Relaxed structures from a DFT study of Nb at the coincidence interface of Cu(111) with β-Si3N4(0001)

They can include metastable forms and reference structures, such as a clean host or a free molecule. Learned potentials proposed many of the starting structures, and made any amorphous part.

A slab (Cu60N32NbSi24, net moment 1 μB), relaxed in r2SCAN with the first 23 atoms held:
117
Lattice="7.5849 0 0 -3.7924 6.5687 0 0 0 37.65" pbc="T T F"
N 2.398 0.211 15.464
N 6.218 1.977 15.464
Si 0.215 2.674 15.516
N 0.006 4.386 15.549
N 2.779 4.402 15.464
Si -1.581 5.061 15.516
Si 1.384 5.423 15.516
Si 2.376 1.151 16.909
Si 5.415 1.488 16.909
N 1.024 2.183 16.947
N 3.798 2.197 16.91
Si 3.604 3.951 16.909
N -2.411 4.607 16.947
N 1.406 6.37 16.947
Cu 0.073 2.856 18.585
Cu -1.353 5.094 18.585
Cu 1.298 5.21 18.585
Cu 3.698 0.677 18.944
Cu 5.165 2.87 18.944
Cu 2.532 3.043 18.944
Cu 1.276 0.68 18.962
Cu 6.373 0.77 18.962
Cu 3.747 5.14 18.962
Nb -0.131 0.259 6.038
N 0.102 4.427 6.509
Si 1.523 5.559 6.646
Si 0.345 2.668 6.684
N 1.971 0.097 6.798
N 3.088 4.846 6.808
N 6.436 1.779 6.856
Si -1.312 5.117 7.092
N 3.784 2.2 7.984
Si 2.368 1.183 8.134
Si 3.654 3.938 8.136
Si 5.362 1.496 8.171
N 1.239 6.363 8.222
N 1.117 2.352 8.251
N -2.246 4.392 8.292
N 2.339 0.228 9.632
N 6.223 1.923 9.646
N 2.86 4.449 9.622
Si 0.207 2.676 9.666
N 0.028 4.392 9.69
Si -1.548 5.062 9.745
Si 1.413 5.418 9.652
Si 2.404 1.17 11.097
Si 5.391 1.5 11.103
N 1.009 2.188 11.128
N 3.801 2.192 11.062
Si 3.603 3.912 11.098
N 1.417 6.35 11.121
N -2.398 4.606 11.158
N 2.394 0.227 12.561
N 6.208 1.963 12.565
Si 0.204 2.671 12.584
N 0.007 4.386 12.598
N 2.795 4.395 12.558
Si -1.572 5.073 12.605
Si 1.393 5.413 12.579
Si 2.409 1.17 14.017
Si 5.384 1.505 14.018
N 1.009 2.182 14.037
N 3.799 2.196 14.034
Si 3.601 3.912 14.017
N -2.407 4.619 14.044
N 1.414 6.354 14.034
Cu 0.005 4.387 20.654
Cu -1.214 2.215 20.94
Cu 1.267 2.21 20.926
Cu -2.511 4.383 20.926
Cu 2.495 4.416 20.94
Cu -1.266 6.528 20.94
Cu 1.259 6.567 20.927
Cu 0.005 0.008 20.981
Cu 3.797 2.197 20.958
Cu 0.003 1.477 23.006
Cu 2.523 1.46 22.987
Cu 5.068 1.471 22.989
Cu -1.25 3.67 22.959
Cu 1.245 3.67 22.956
Cu 3.784 3.669 22.988
Cu -2.527 5.843 23.007
Cu -0.001 5.832 22.959
Cu 2.521 5.85 23.005
Cu 3.792 0.737 25.037
Cu -0.002 2.937 25.049
Cu 2.517 2.931 25.035
Cu 5.054 2.938 25.036
Cu 1.254 5.121 25.049
Cu 1.255 0.742 25.061
Cu 6.32 0.737 25.062
Cu -1.265 5.117 25.051
Cu 3.791 5.125 25.061
Cu 2.52 0.012 27.102
Cu 5.048 0.011 27.11
Cu 7.576 0.014 27.141
Cu -1.271 2.205 27.1
Cu 1.254 2.206 27.111
Cu 3.783 2.203 27.096
Cu -2.534 4.395 27.112
Cu -0.009 4.392 27.124
Cu 2.518 4.394 27.1
Cu 2.498 1.465 29.137
Cu 5.061 1.467 29.137
Cu 3.778 3.685 29.137
Cu -0.015 1.512 29.184
Cu -1.262 3.674 29.186
Cu 1.236 3.676 29.188
Cu -2.51 5.839 29.184
Cu -0.014 5.836 29.186
Cu 2.484 5.835 29.186
Cu 1.249 0.745 31.133
Cu 6.309 0.743 31.135
Cu 3.78 0.787 31.123
Cu 2.554 2.912 31.123
Cu 5.006 2.912 31.122
Cu 3.783 5.127 31.135

A slab (Cu60N32NbSi24, net moment 1 μB), relaxed in r2SCAN with the first 23 atoms held:
117
Lattice="7.5849 0 0 -3.7924 6.5687 0 0 0 37.65" pbc="T T F"
N 2.398 0.211 15.464
N 6.218 1.977 15.464
Si 0.215 2.674 15.516
N 0.006 4.386 15.549
N 2.779 4.402 15.464
Si -1.581 5.061 15.516
Si 1.384 5.423 15.516
Si 2.376 1.151 16.909
Si 5.415 1.488 16.909
N 1.024 2.183 16.947
N 3.798 2.197 16.91
Si 3.604 3.951 16.909
N -2.411 4.607 16.947
N 1.406 6.37 16.947
Cu 0.073 2.856 18.585
Cu -1.353 5.094 18.585
Cu 1.298 5.21 18.585
Cu 3.698 0.677 18.944
Cu 5.165 2.87 18.944
Cu 2.532 3.043 18.944
Cu 1.276 0.68 18.962
Cu 6.373 0.77 18.962
Cu 3.747 5.14 18.962
Nb -0.591 3.68 5.445
N 0.635 5.059 5.613
N 6.34 1.796 6.694
Si -2.477 5.211 6.728
Si 1.788 5.462 6.735
Si 0.463 1.802 6.776
N 3.304 4.753 6.769
N 1.543 0.372 6.858
N 3.793 2.118 8.027
Si 5.412 1.484 8.096
Si 2.372 1.143 8.225
Si 3.635 3.835 8.249
N 1.396 6.304 8.17
N 1.13 2.332 8.303
N -2.373 4.501 8.328
N 6.216 1.925 9.608
N 2.41 0.202 9.669
Si 0.197 2.686 9.67
N 0.014 4.39 9.676
N 2.791 4.363 9.668
Si -1.56 5.051 9.696
Si 1.4 5.388 9.662
Si 2.412 1.163 11.116
Si 5.396 1.499 11.083
N 1.003 2.17 11.129
N 3.806 2.186 11.082
Si 3.608 3.902 11.127
N -2.4 4.609 11.147
N 1.43 6.347 11.104
N 2.399 0.222 12.572
N 6.209 1.959 12.553
Si 0.206 2.666 12.582
N 0.01 4.383 12.59
N 2.794 4.395 12.572
Si -1.574 5.067 12.594
Si 1.393 5.413 12.576
Si 2.41 1.169 14.021
Si 5.385 1.506 14.012
N 1.009 2.181 14.037
N 3.8 2.196 14.037
Si 3.604 3.912 14.024
N -2.402 4.616 14.042
N 1.414 6.355 14.03
Cu 0.005 4.387 20.654
Cu -1.214 2.215 20.94
Cu 1.267 2.209 20.926
Cu -2.511 4.383 20.927
Cu 2.495 4.415 20.94
Cu -1.266 6.528 20.94
Cu 1.259 6.567 20.927
Cu 0.005 0.008 20.981
Cu 3.797 2.197 20.958
Cu 0.002 1.477 23.006
Cu 2.523 1.46 22.987
Cu 5.067 1.471 22.989
Cu -1.25 3.669 22.96
Cu 1.245 3.669 22.956
Cu 3.784 3.669 22.988
Cu -2.527 5.843 23.007
Cu -0.001 5.831 22.959
Cu 2.521 5.849 23.005
Cu 3.792 0.736 25.037
Cu -0.002 2.936 25.049
Cu 2.517 2.93 25.035
Cu 5.054 2.937 25.036
Cu 1.254 5.12 25.049
Cu 1.255 0.741 25.061
Cu 6.32 0.737 25.062
Cu -1.265 5.116 25.051
Cu 3.791 5.125 25.061
Cu 2.52 0.011 27.103
Cu 5.048 0.01 27.11
Cu 7.576 0.013 27.141
Cu -1.271 2.205 27.1
Cu 1.254 2.205 27.111
Cu 3.783 2.202 27.096
Cu -2.534 4.394 27.112
Cu -0.009 4.391 27.124
Cu 2.518 4.394 27.1
Cu 2.498 1.464 29.137
Cu 5.061 1.466 29.137
Cu 3.778 3.684 29.137
Cu -0.015 1.511 29.184
Cu -1.262 3.673 29.186
Cu 1.236 3.675 29.188
Cu -2.511 5.838 29.184
Cu -0.014 5.835 29.186
Cu 2.484 5.834 29.186
Cu 1.249 0.744 31.133
Cu 6.309 0.742 31.135
Cu 3.78 0.786 31.123
Cu 2.554 2.911 31.123
Cu 5.006 2.911 31.122
Cu 3.782 5.126 31.135

A slab (Cu60N32Si24), relaxed in r2SCAN with the first 23 atoms held:
116
Lattice="7.5849 0 0 -3.7924 6.5687 0 0 0 37.65" pbc="T T F"
N 2.398 0.211 15.464
N 6.218 1.977 15.464
Si 0.215 2.674 15.516
N 0.006 4.386 15.549
N 2.779 4.402 15.464
Si -1.581 5.061 15.516
Si 1.384 5.423 15.516
Si 2.376 1.151 16.909
Si 5.415 1.488 16.909
N 1.024 2.183 16.947
N 3.798 2.197 16.91
Si 3.604 3.951 16.909
N -2.411 4.607 16.947
N 1.406 6.37 16.947
Cu 0.073 2.856 18.585
Cu -1.353 5.094 18.585
Cu 1.298 5.21 18.585
Cu 3.698 0.677 18.944
Cu 5.165 2.87 18.944
Cu 2.532 3.043 18.944
Cu 1.276 0.68 18.962
Cu 6.373 0.77 18.962
Cu 3.747 5.14 18.962
N 0.587 4.189 6.22
N 1.907 0.298 6.726
N 6.362 1.903 6.739
N 3.303 4.832 6.805
Si 0.136 2.768 6.905
Si 1.651 5.208 6.868
Si -2.767 5.578 7.074
N 3.812 2.107 8.031
Si 2.36 1.152 8.111
Si 5.459 1.472 8.061
N 1.378 6.295 8.155
N 1.111 2.345 8.285
Si 3.649 3.777 8.264
N -2.379 4.519 8.329
N 2.377 0.234 9.635
N 6.217 1.911 9.625
Si 0.198 2.662 9.697
N 0.012 4.379 9.675
N 2.798 4.373 9.662
Si -1.544 5.082 9.705
Si 1.393 5.395 9.662
Si 2.414 1.165 11.096
Si 5.392 1.499 11.085
N 1.01 2.174 11.143
N 3.806 2.193 11.085
Si 3.611 3.907 11.126
N -2.397 4.618 11.143
N 1.417 6.345 11.107
N 2.404 0.225 12.563
N 6.208 1.955 12.557
Si 0.203 2.664 12.59
N 0.008 4.381 12.594
N 2.796 4.4 12.571
Si -1.573 5.072 12.594
Si 1.39 5.412 12.578
Si 2.412 1.169 14.017
Si 5.384 1.505 14.013
N 1.01 2.18 14.04
N 3.8 2.197 14.04
Si 3.605 3.913 14.023
N -2.403 4.618 14.041
N 1.411 6.355 14.032
Cu 0.005 4.385 20.654
Cu -1.214 2.213 20.94
Cu 1.267 2.208 20.926
Cu -2.511 4.381 20.927
Cu 2.495 4.413 20.94
Cu -1.266 6.526 20.939
Cu 1.259 6.565 20.927
Cu 0.005 0.006 20.982
Cu 3.798 2.195 20.958
Cu 0.003 1.474 23.006
Cu 2.523 1.456 22.987
Cu 5.068 1.467 22.988
Cu -1.25 3.666 22.96
Cu 1.246 3.666 22.956
Cu 3.784 3.665 22.988
Cu -2.526 5.84 23.007
Cu -0.001 5.827 22.959
Cu 2.521 5.846 23.005
Cu 3.793 0.731 25.037
Cu -0.001 2.932 25.05
Cu 2.517 2.925 25.035
Cu 5.054 2.932 25.037
Cu 1.254 5.115 25.049
Cu 1.255 0.737 25.061
Cu 6.32 0.732 25.062
Cu -1.264 5.111 25.051
Cu 3.791 5.12 25.061
Cu 2.521 0.005 27.102
Cu 5.049 0.005 27.11
Cu 7.576 0.007 27.141
Cu -1.27 2.199 27.1
Cu 1.254 2.2 27.111
Cu 3.784 2.196 27.096
Cu -2.533 4.388 27.112
Cu -0.009 4.386 27.124
Cu 2.518 4.388 27.1
Cu 2.499 1.458 29.137
Cu 5.062 1.46 29.137
Cu 3.779 3.678 29.137
Cu -0.014 1.506 29.185
Cu -1.261 3.667 29.186
Cu 1.236 3.669 29.188
Cu -2.51 5.832 29.184
Cu -0.014 5.829 29.186
Cu 2.485 5.828 29.186
Cu 1.25 0.738 31.134
Cu 6.31 0.735 31.135
Cu 3.781 0.779 31.123
Cu 2.555 2.905 31.123
Cu 5.007 2.905 31.122
Cu 3.783 5.119 31.135

A slab (Cu59N32NbSi24, net moment 1 μB), relaxed in r2SCAN with the first 23 atoms held:
116
Lattice="7.5849 0 0 -3.7924 6.5687 0 0 0 37.65" pbc="T T F"
N 2.398 0.211 15.464
N 6.218 1.977 15.464
Si 0.215 2.674 15.516
N 0.006 4.386 15.549
N 2.779 4.402 15.464
Si -1.581 5.061 15.516
Si 1.384 5.423 15.516
Si 2.376 1.151 16.909
Si 5.415 1.488 16.909
N 1.024 2.183 16.947
N 3.798 2.197 16.91
Si 3.604 3.951 16.909
N -2.411 4.607 16.947
N 1.406 6.37 16.947
Cu 0.073 2.856 18.585
Cu -1.353 5.094 18.585
Cu 1.298 5.21 18.585
Cu 3.698 0.677 18.944
Cu 5.165 2.87 18.944
Cu 2.532 3.043 18.944
Cu 1.276 0.68 18.962
Cu 6.373 0.77 18.962
Cu 3.747 5.14 18.962
Nb -0.13 0.259 6.037
N 0.103 4.427 6.51
Si 1.523 5.559 6.646
Si 0.346 2.667 6.685
N 1.973 0.097 6.798
N 3.088 4.848 6.808
N 6.436 1.779 6.856
Si -1.312 5.116 7.093
N 3.784 2.2 7.985
Si 2.368 1.183 8.134
Si 3.655 3.939 8.136
Si 5.362 1.496 8.171
N 1.238 6.364 8.222
N 1.118 2.351 8.252
N -2.246 4.392 8.292
N 2.34 0.228 9.632
N 6.222 1.923 9.646
N 2.86 4.449 9.622
Si 0.207 2.676 9.666
N 0.028 4.392 9.69
Si -1.548 5.062 9.745
Si 1.413 5.418 9.652
Si 2.404 1.17 11.097
Si 5.391 1.5 11.103
N 1.009 2.188 11.129
N 3.8 2.192 11.063
Si 3.603 3.912 11.098
N 1.417 6.35 11.121
N -2.398 4.606 11.158
N 2.394 0.227 12.561
N 6.208 1.963 12.565
Si 0.204 2.671 12.584
N 0.007 4.386 12.598
N 2.795 4.395 12.558
Si -1.572 5.073 12.605
Si 1.393 5.413 12.579
Si 2.409 1.17 14.017
Si 5.384 1.505 14.018
N 1.009 2.182 14.037
N 3.799 2.196 14.034
Si 3.601 3.912 14.017
N -2.407 4.619 14.044
N 1.414 6.354 14.034
Cu 0.005 4.387 20.654
Cu -1.215 2.214 20.941
Cu 1.266 2.209 20.927
Cu -2.512 4.382 20.926
Cu 2.495 4.416 20.941
Cu -1.266 6.527 20.939
Cu 1.258 6.566 20.927
Cu 0.004 0.008 20.982
Cu 3.796 2.197 20.957
Cu 0.001 1.476 23.009
Cu 2.522 1.459 22.989
Cu 5.066 1.471 22.986
Cu -1.25 3.669 22.958
Cu 1.245 3.669 22.955
Cu 3.782 3.669 22.989
Cu -2.528 5.843 23.005
Cu -0.001 5.83 22.957
Cu 2.519 5.85 23.006
Cu 3.794 0.735 25.035
Cu 2.514 2.931 25.038
Cu 5.055 2.936 25.034
Cu -1.265 5.116 25.04
Cu 1.252 0.742 25.064
Cu 6.318 0.737 25.065
Cu 0 2.935 25.052
Cu 1.255 5.119 25.051
Cu 3.787 5.127 25.064
Cu 2.519 0.01 27.087
Cu 5.053 0.007 27.113
Cu -1.267 2.203 27.103
Cu 1.246 2.207 27.127
Cu 3.78 2.203 27.085
Cu -2.534 4.396 27.096
Cu -0.01 4.392 27.112
Cu 2.513 4.399 27.116
Cu 7.564 0.019 27.155
Cu 2.503 1.465 29.118
Cu 5.084 1.453 29.128
Cu 3.779 3.68 29.117
Cu -1.254 3.668 29.158
Cu 1.233 3.677 29.204
Cu -2.52 5.845 29.151
Cu -0.005 5.831 29.16
Cu -0.036 1.494 29.258
Cu 2.488 5.864 29.263
Cu 1.352 0.681 31.106
Cu 3.807 0.769 31.07
Cu 2.589 2.892 31.112
Cu 5.033 2.899 31.069
Cu 3.895 5.069 31.107

A slab (Cu59N32NbSi24), relaxed in r2SCAN with the first 23 atoms held:
116
Lattice="7.5849 0 0 -3.7924 6.5687 0 0 0 37.65" pbc="T T F"
N 2.398 0.211 15.464
N 6.218 1.977 15.464
Si 0.215 2.674 15.516
N 0.006 4.386 15.549
N 2.779 4.402 15.464
Si -1.581 5.061 15.516
Si 1.384 5.423 15.516
Si 2.376 1.151 16.909
Si 5.415 1.488 16.909
N 1.024 2.183 16.947
N 3.798 2.197 16.91
Si 3.604 3.951 16.909
N -2.411 4.607 16.947
N 1.406 6.37 16.947
Cu 0.073 2.856 18.585
Cu -1.353 5.094 18.585
Cu 1.298 5.21 18.585
Cu 3.698 0.677 18.944
Cu 5.165 2.87 18.944
Cu 2.532 3.043 18.944
Cu 1.276 0.68 18.962
Cu 6.373 0.77 18.962
Cu 3.747 5.14 18.962
N 0.006 4.387 6.497
N 2.366 0.26 6.712
N 6.191 1.925 6.713
N 2.837 4.405 6.713
Si -0.025 2.71 6.967
Si 1.473 5.198 6.967
Si -1.43 5.252 6.967
Si 2.403 1.184 8.116
Si 5.373 1.495 8.117
Si 3.619 3.911 8.116
N 3.798 2.197 8.157
N 1.031 2.269 8.219
N -2.34 4.557 8.218
N 1.326 6.333 8.219
N 2.35 0.248 9.641
N 6.21 1.916 9.641
N 0.006 4.386 9.645
N 2.835 4.426 9.641
Si 0.184 2.659 9.695
Si -1.579 5.095 9.695
Si 1.412 5.404 9.695
Si 2.412 1.171 11.101
Si 5.38 1.509 11.101
N 1.013 2.193 11.132
N 3.798 2.197 11.111
Si 3.603 3.911 11.101
N -2.397 4.611 11.132
N 1.402 6.355 11.132
N 2.387 0.226 12.563
N 6.211 1.96 12.563
Si 0.203 2.672 12.588
N 0.006 4.386 12.589
N 2.797 4.404 12.563
Si -1.577 5.073 12.588
Si 1.392 5.414 12.588
Si 2.409 1.169 14.017
Si 5.383 1.508 14.017
N 1.011 2.185 14.038
N 3.798 2.197 14.043
Si 3.603 3.913 14.017
N -2.403 4.617 14.038
N 1.41 6.357 14.038
Cu 0.002 4.388 20.649
Cu 5.048 0.001 20.928
Cu -1.218 2.215 20.938
Cu 1.262 2.211 20.925
Cu -2.521 4.386 20.926
Cu 2.491 4.417 20.94
Cu -1.269 6.529 20.94
Cu 0.004 0.01 20.985
Cu 3.796 2.2 20.959
Cu -1.253 3.677 22.941
Cu -0.004 1.483 23.011
Cu 2.516 1.464 22.983
Cu 5.065 1.478 22.993
Cu 1.239 3.675 22.954
Cu 3.778 3.677 22.991
Cu -2.534 5.849 23.013
Cu -0.006 5.836 22.961
Cu 2.515 5.856 23.008
Cu 3.784 0.743 25.027
Cu 2.505 2.939 25.028
Cu -0.016 2.953 25.047
Cu 5.054 2.954 25.025
Cu -1.274 5.12 25.047
Cu 6.313 0.745 25.077
Cu 1.244 0.751 25.067
Cu 1.241 5.127 25.05
Cu 3.78 5.137 25.078
Cu 2.51 0.018 27.105
Cu 5.027 0.012 27.112
Cu -1.269 2.219 27.105
Cu 1.238 2.218 27.115
Cu 3.79 2.22 27.066
Cu -2.535 4.409 27.116
Cu -0.025 4.397 27.146
Cu 2.495 4.402 27.099
Cu -0.01 0.029 27.177
Cu 5.094 1.447 29.116
Cu 3.757 3.739 29.116
Cu -1.308 3.659 29.24
Cu 1.195 3.696 29.24
Cu -0.03 5.801 29.233
Cu 2.47 5.844 29.168
Cu -0.038 1.521 29.253
Nb 2.552 1.5 29.341
Cu -2.532 5.826 29.251
Cu 4.744 2.776 31.1
Cu 6.193 0.671 31.17
Cu 3.63 5.076 31.168
Cu 1.112 0.665 31.316
Cu 3.672 0.593 31.375
Cu 2.319 2.918 31.381

A slab (Cu59N32NbSi24), relaxed in r2SCAN with the first 23 atoms held:
116
Lattice="7.5849 0 0 -3.7924 6.5687 0 0 0 37.65" pbc="T T F"
N 2.398 0.211 15.464
N 6.218 1.977 15.464
Si 0.215 2.674 15.516
N 0.006 4.386 15.549
N 2.779 4.402 15.464
Si -1.581 5.061 15.516
Si 1.384 5.423 15.516
Si 2.376 1.151 16.909
Si 5.415 1.488 16.909
N 1.024 2.183 16.947
N 3.798 2.197 16.91
Si 3.604 3.951 16.909
N -2.411 4.607 16.947
N 1.406 6.37 16.947
Cu 0.073 2.856 18.585
Cu -1.353 5.094 18.585
Cu 1.298 5.21 18.585
Cu 3.698 0.677 18.944
Cu 5.165 2.87 18.944
Cu 2.532 3.043 18.944
Cu 1.276 0.68 18.962
Cu 6.373 0.77 18.962
Cu 3.747 5.14 18.962
N 0.006 4.386 6.497
N 2.366 0.26 6.713
N 6.191 1.924 6.713
N 2.838 4.405 6.713
Si -0.025 2.709 6.967
Si 1.473 5.197 6.967
Si -1.43 5.251 6.967
Si 2.404 1.184 8.117
Si 5.373 1.495 8.117
Si 3.619 3.911 8.117
N 3.798 2.196 8.157
N 1.031 2.269 8.219
N -2.34 4.557 8.219
N 1.327 6.332 8.219
N 2.35 0.248 9.641
N 6.21 1.916 9.641
N 0.006 4.386 9.645
N 2.835 4.426 9.641
Si 0.184 2.659 9.695
Si -1.579 5.095 9.695
Si 1.413 5.404 9.695
Si 2.412 1.17 11.101
Si 5.38 1.509 11.101
N 1.013 2.193 11.132
N 3.798 2.196 11.112
Si 3.603 3.91 11.101
N -2.397 4.61 11.132
N 1.402 6.355 11.132
N 2.387 0.225 12.564
N 6.211 1.96 12.564
Si 0.203 2.672 12.588
N 0.006 4.386 12.59
N 2.797 4.404 12.564
Si -1.577 5.072 12.588
Si 1.392 5.414 12.588
Si 2.409 1.169 14.017
Si 5.383 1.508 14.017
N 1.011 2.185 14.038
N 3.798 2.196 14.043
Si 3.603 3.913 14.017
N -2.403 4.617 14.038
N 1.41 6.357 14.038
Cu 0 4.386 20.653
Cu -1.222 2.212 20.942
Cu 1.257 2.209 20.922
Cu -2.52 4.381 20.929
Cu 2.489 4.413 20.94
Cu -1.271 6.524 20.936
Cu 1.253 6.565 20.928
Cu 0.001 0.006 20.982
Cu 3.794 2.195 20.958
Cu -0.01 1.474 23.006
Cu 2.51 1.457 22.975
Cu 5.056 1.469 22.993
Cu -1.26 3.668 22.958
Cu 1.234 3.667 22.955
Cu 3.774 3.666 22.992
Cu -2.538 5.842 23.007
Cu -0.011 5.83 22.959
Cu 2.512 5.848 23.005
Cu 3.773 0.739 25.032
Cu -0.018 2.936 25.046
Cu 2.502 2.926 25.032
Cu 5.042 2.937 25.04
Cu -1.281 5.116 25.046
Cu 1.241 5.12 25.049
Cu 1.232 0.738 25.056
Cu 6.302 0.735 25.069
Cu 3.774 5.122 25.067
Cu 2.496 0.019 27.087
Cu 5.032 0.007 27.13
Cu 1.24 2.192 27.095
Cu 3.774 2.202 27.089
Cu 6.307 2.211 27.103
Cu -0.027 4.39 27.112
Cu 2.502 4.394 27.121
Cu 5.044 4.397 27.113
Cu 7.539 0 27.174
Cu 2.515 1.478 29.14
Cu 5.071 1.502 29.134
Cu 3.815 3.674 29.13
Cu -0.028 1.494 29.195
Cu 1.182 3.615 29.158
Cu -1.27 3.674 29.206
Cu -2.533 5.844 29.189
Cu -0.093 5.828 29.156
Nb 2.423 5.799 29.549
Cu 1.328 0.794 31.142
Cu 3.868 0.764 31.111
Cu 5.01 2.915 31.149
Cu 2.573 3.011 31.106
Cu 6.435 0.895 31.4
Cu 3.986 5.16 31.39

A slab (Cu59N32NbSi24), relaxed in r2SCAN with the first 23 atoms held:
116
Lattice="7.5849 0 0 -3.7924 6.5687 0 0 0 37.65" pbc="T T F"
N 2.398 0.211 15.464
N 6.218 1.977 15.464
Si 0.215 2.674 15.516
N 0.006 4.386 15.549
N 2.779 4.402 15.464
Si -1.581 5.061 15.516
Si 1.384 5.423 15.516
Si 2.376 1.151 16.909
Si 5.415 1.488 16.909
N 1.024 2.183 16.947
N 3.798 2.197 16.91
Si 3.604 3.951 16.909
N -2.411 4.607 16.947
N 1.406 6.37 16.947
Cu 0.073 2.856 18.585
Cu -1.353 5.094 18.585
Cu 1.298 5.21 18.585
Cu 3.698 0.677 18.944
Cu 5.165 2.87 18.944
Cu 2.532 3.043 18.944
Cu 1.276 0.68 18.962
Cu 6.373 0.77 18.962
Cu 3.747 5.14 18.962
N 0.006 4.386 6.497
N 2.367 0.26 6.713
N 6.192 1.925 6.713
N 2.837 4.405 6.713
Si -0.025 2.71 6.967
Si 1.474 5.198 6.967
Si -1.43 5.251 6.967
Si 2.404 1.184 8.117
Si 5.373 1.495 8.117
Si 3.619 3.911 8.117
N 3.799 2.197 8.158
N 1.031 2.269 8.219
N -2.34 4.557 8.219
N 1.327 6.332 8.218
N 2.35 0.248 9.642
N 6.211 1.916 9.641
N 0.006 4.386 9.645
N 2.835 4.426 9.641
Si 0.184 2.659 9.695
Si -1.579 5.095 9.696
Si 1.413 5.404 9.695
Si 2.412 1.171 11.101
Si 5.38 1.509 11.101
N 1.014 2.193 11.132
N 3.798 2.197 11.112
Si 3.603 3.911 11.101
N -2.397 4.61 11.132
N 1.402 6.355 11.132
N 2.387 0.226 12.564
N 6.211 1.96 12.564
Si 0.203 2.672 12.588
N 0.006 4.386 12.589
N 2.797 4.404 12.564
Si -1.577 5.072 12.588
Si 1.392 5.414 12.588
Si 2.41 1.169 14.017
Si 5.383 1.508 14.017
N 1.011 2.185 14.038
N 3.799 2.197 14.044
Si 3.603 3.913 14.017
N -2.403 4.617 14.038
N 1.41 6.357 14.038
Cu 0.006 4.387 20.655
Cu -1.212 2.216 20.938
Cu 1.269 2.208 20.926
Cu -2.509 4.38 20.926
Cu 2.498 4.415 20.94
Cu -1.264 6.528 20.939
Cu 1.26 6.566 20.925
Cu 0.005 0.009 20.981
Cu 3.797 2.197 20.958
Cu 0.005 1.475 23.004
Cu 2.524 1.457 22.99
Cu 5.067 1.47 22.984
Cu -1.246 3.667 22.96
Cu 1.25 3.666 22.955
Cu 3.786 3.667 22.991
Cu -2.525 5.841 23
Cu 0.002 5.828 22.959
Cu 2.522 5.848 23.003
Cu 3.792 0.735 25.034
Cu 0.007 2.933 25.049
Cu 2.519 2.929 25.044
Cu 5.055 2.935 25.034
Cu -1.262 5.112 25.046
Cu 1.261 5.114 25.048
Cu 1.257 0.745 25.061
Cu 6.32 0.736 25.051
Cu 3.788 5.119 25.061
Cu 0.002 0.005 27.114
Cu 2.516 0.003 27.09
Cu 5.051 0.011 27.093
Cu -1.27 2.199 27.082
Cu 3.789 2.197 27.098
Cu -2.529 4.399 27.1
Cu 0.015 4.377 27.129
Cu 2.512 4.374 27.149
Cu 1.269 2.217 27.16
Cu -0.031 1.476 29.141
Cu 5.069 1.461 29.136
Cu -1.27 3.678 29.143
Cu -0.026 5.841 29.142
Cu 2.508 5.869 29.14
Cu 2.551 1.437 29.154
Cu 3.828 3.649 29.152
Cu -2.516 5.838 29.231
Nb 1.26 3.664 29.607
Cu 3.896 0.651 31.128
Cu 6.358 0.715 31.145
Cu 1.247 0.864 31.13
Cu 5.181 2.879 31.128
Cu 3.665 5.063 31.129
Cu 2.813 2.759 31.391
